Crystal record: Cd5OSe4 (I-4m2)

Cd5OSe4 was built from Cd5OS4 (I-4m2; itself a constructed crystal) by replacing S by Se.

Method
HSE06: hybrid DFT (our DFT code), gave the structure
r2SCAN: meta-GGA DFT (our DFT code), relaxed for itself
SevenNet-l3i5: machine-learned potential, relaxed for itself

Computing times, on virtual CPUs of a shared AMD EPYC server
Method | k-points | One run
HSE06 (our DFT code) | 4×4×4 | 4.4 min on 4 CPUs
r2SCAN (our DFT code) | 6×6×6 | 2.9 min on 2 CPUs
r2SCAN+D3(BJ) (our DFT code) | 6×6×6 | 2.3 min on 1 CPU
RS-DDH (our DFT code) | 4×4×4 | 2.7 min on 4 CPUs
SevenNet-l3i5 | n/a | 2.1 s on 1 CPU
One run is the wall time to compute the 10-atom cell from scratch, at fixed geometry with those k-points, plus any analysis of its bands, orbitals and charges, which differs between methods. One run of RS-DDH (our DFT code) leaves out the run for its permittivity. Semilocal runs correct the energies, forces and stresses of HSE06 (our DFT code) for a coarse k-mesh, and a single run's time leaves them out.

The HSE06 k-mesh is coarse, which can put its gap about 0.05 eV off.

Structure
The crystal is tetragonal (I-4m2). Its primitive cell in extended XYZ format, in Å:
10
Lattice="0 -4.2382 0 -4.2382 0 0 2.1191 -2.1191 -14.3238" pbc="T T T"
O 0 -2.119 -7.162
Se 0 -2.119 -12.737
Se 0 -2.119 -1.587
Se -2.119 -4.238 -9.574
Se -2.119 -4.238 -4.75
Cd 0 0 0
Cd -2.119 -2.119 -7.999
Cd 0 -4.238 -6.325
Cd -2.119 -2.119 -3.175
Cd 0 -4.238 -11.149

Properties
Property | Method and value
Band gap (eV) | HSE06 gives 1.20, r2SCAN gives 0.79
Formation energy (eV/atom) | HSE06 gives −0.765, r2SCAN gives −0.799, SevenNet-l3i5 gives −0.662
Volume per atom (Å³) | HSE06 gives 25.73, r2SCAN gives 25.57, SevenNet-l3i5 gives 26.73
Bulk modulus (GPa) | SevenNet-l3i5 gives 51
Harmonic-mean electron mass (m_e) | r2SCAN gives 0.084
Harmonic-mean hole mass (m_e) | r2SCAN gives 0.24

In HSE06 the gap is direct. PBEsol in our DFT code disagrees on the band gap, giving 0.25 eV. Local-orbital LDA in the program SIESTA disagrees on the band gap, giving 0.31 eV.

Stability
At 0 K, HSE06 finds no imaginary vibration at the zone centre.